Relaxed crystal structures

Sc2P3N7 (P-421m), relaxed in r2SCAN:
{"group": "P-42_1m", "cell": {"a": 7.218, "c": 4.793}, "sites": [["Sc", "4e", 0.3433, 0.1567, 0.5206], ["P", "2a", 0, 0, 0], ["P", "4e", 0.1438, 0.3562, 0.9616], ["N", "2c", 0.5, 0, 0.1895], ["N", "4e", 0.141, 0.359, 0.2905], ["N", "8f", 0.0901, 0.1597, 0.801]]}

Ga3P6N13 (R3m), relaxed in r2SCAN:
{"group": "R3m", "cell": {"a": 11.202, "c": 6.966}, "sites": [["Ga", "9b", 0.0972, 0.9028, 0.9013], ["P", "18c", 0.0014, 0.7535, 0.5089], ["N", "3a", 0, 0, 0.9328], ["N", "9b", 0.0877, 0.9123, 0.464], ["N", "9b", 0.1755, 0.8245, 0.095], ["N", "18c", 0.7289, 0.9949, 0.7436]]}

InP2O2N3 (Cm), relaxed in r2SCAN:
{"group": "Cm", "cell": {"a": 4.931, "b": 8.512, "c": 5.295, "beta": 114.93}, "sites": [["In", "2a", 0, 0, 0], ["P", "4b", 0.3338, 0.166, 0.6416], ["N", "2a", 0.2877, 0, 0.7804], ["N", "4b", 0.6966, 0.1911, 0.7601], ["O", "4b", 0.1813, 0.1629, 0.3266]]}

InP2O2N3 (P21/c), relaxed in r2SCAN:
{"group": "P2_1/c", "cell": {"a": 4.67, "b": 7.685, "c": 9.742, "beta": 89}, "sites": [["In", "4e", 0.9964, 0.105, 0.3325], ["P", "4e", 0.4721, 0.2754, 0.0724], ["P", "4e", 0.5466, 0.4205, 0.326], ["O", "4e", 0.2258, 0.399, 0.0322], ["N", "4e", 0.6552, 0.2716, 0.4331], ["N", "4e", 0.6927, 0.3643, 0.1794], ["N", "4e", 0.3151, 0.1109, 0.1484], ["O", "4e", 0.2177, 0.4266, 0.3221]]}

GaP2O2N3 (Pbam), relaxed in r2SCAN:
{"group": "Pbam", "cell": {"a": 7.377, "b": 7.814, "c": 2.801}, "sites": [["Ga", "2a", 0, 0, 0], ["P", "4h", 0.1353, 0.3496, 0.5], ["O", "4h", 0.1627, 0.9217, 0.5], ["N", "2d", 0, 0.5, 0.5], ["N", "4g", 0.1231, 0.2342, 0]]}

InP3N6 (I-42d), relaxed in r2SCAN:
{"group": "I-42d", "cell": {"a": 4.666, "c": 21.498}, "sites": [["In", "4b", 0, 0, 0.5], ["P", "4a", 0, 0, 0], ["P", "8c", 0, 0, 0.3369], ["N", "8d", 0.3476, 0.25, 0.125], ["N", "16e", 0.15, 0.256, 0.9591]]}

In2P3N7 (C2), relaxed in r2SCAN:
{"group": "C2", "cell": {"a": 8.99, "b": 4.878, "c": 7.301, "beta": 110.49}, "sites": [["P", "2a", 0, 0, 0], ["In", "4c", 0.2253, 0.5358, 0.1632], ["P", "4c", 0.1391, 0.0699, 0.4204], ["N", "4c", 0.0796, 0.2028, 0.1974], ["N", "4c", 0.8777, 0.815, 0.0584], ["N", "4c", 0.2486, 0.7924, 0.421], ["N", "2b", 0, 0.9821, 0.5]]}

In3P6N13 (R3m), relaxed in r2SCAN:
{"group": "R3m", "cell": {"a": 11.656, "c": 7.157}, "sites": [["In", "9b", 0.1, 0.9, 0.9013], ["P", "18c", 0.0017, 0.7542, 0.502], ["N", "3a", 0, 0, 0.9577], ["N", "9b", 0.0912, 0.9088, 0.4739], ["N", "9b", 0.1835, 0.8165, 0.0936], ["N", "18c", 0.7186, 0.9961, 0.7266]]}

Lu2P3N7 (P-421m), relaxed in HSEsol:
{"group": "P-42_1m", "cell": {"a": 7.267, "c": 4.899}, "sites": [["Lu", "4e", 0.3402, 0.1598, 0.5126], ["P", "2a", 0, 0, 0], ["P", "4e", 0.1427, 0.3573, 0.9658], ["N", "2c", 0.5, 0, 0.1776], ["N", "4e", 0.1419, 0.3581, 0.2853], ["N", "8f", 0.0853, 0.1626, 0.8078]]}

Ga2P3N7 (P21212), relaxed in r2SCAN:
{"group": "P2_12_12", "cell": {"a": 7.434, "b": 7.065, "c": 4.827}, "sites": [["Ga", "4c", 0.2395, 0.0859, 0.4942], ["P", "2a", 0, 0, 0.0062], ["P", "4c", 0.1503, 0.3554, 0.9752], ["N", "2b", 0, 0.5, 0.866], ["N", "4c", 0.1828, 0.338, 0.3027], ["N", "4c", 0.0956, 0.1571, 0.8148], ["N", "4c", 0.1581, 0.9116, 0.2021]]}

In2P3N7 (C2/c), relaxed in r2SCAN:
{"group": "C2/c", "cell": {"a": 7.41, "b": 9.785, "c": 8, "beta": 112.4}, "sites": [["In", "8f", 0.209, 0.0254, -0.0483], ["P", "4e", 0, 0.2715, 0.25], ["P", "8f", 0.9089, 0.276, 0.8793], ["N", "4e", 0, 0.3544, 0.75], ["N", "8f", 0.921, 0.1127, 0.8832], ["N", "8f", 1.0105, 0.3629, 0.0781], ["N", "8f", 0.6842, 0.3303, 0.8102]]}

In2P3N7 (Cmc21), relaxed in r2SCAN:
{"group": "Cmc2_1", "cell": {"a": 19.968, "b": 6.099, "c": 5.06}, "sites": [["In", "8b", 0.1981, 0.3345, 0], ["P", "4a", 0, 0.1277, 0.491], ["P", "8b", 0.1344, 0.1495, 0.4903], ["N", "4a", 0, 0.0784, 0.7996], ["N", "8b", 0.0688, 0.2762, 0.43], ["N", "8b", 0.153, 0.0708, 0.8014], ["N", "8b", 0.2006, 0.317, 0.4267]]}
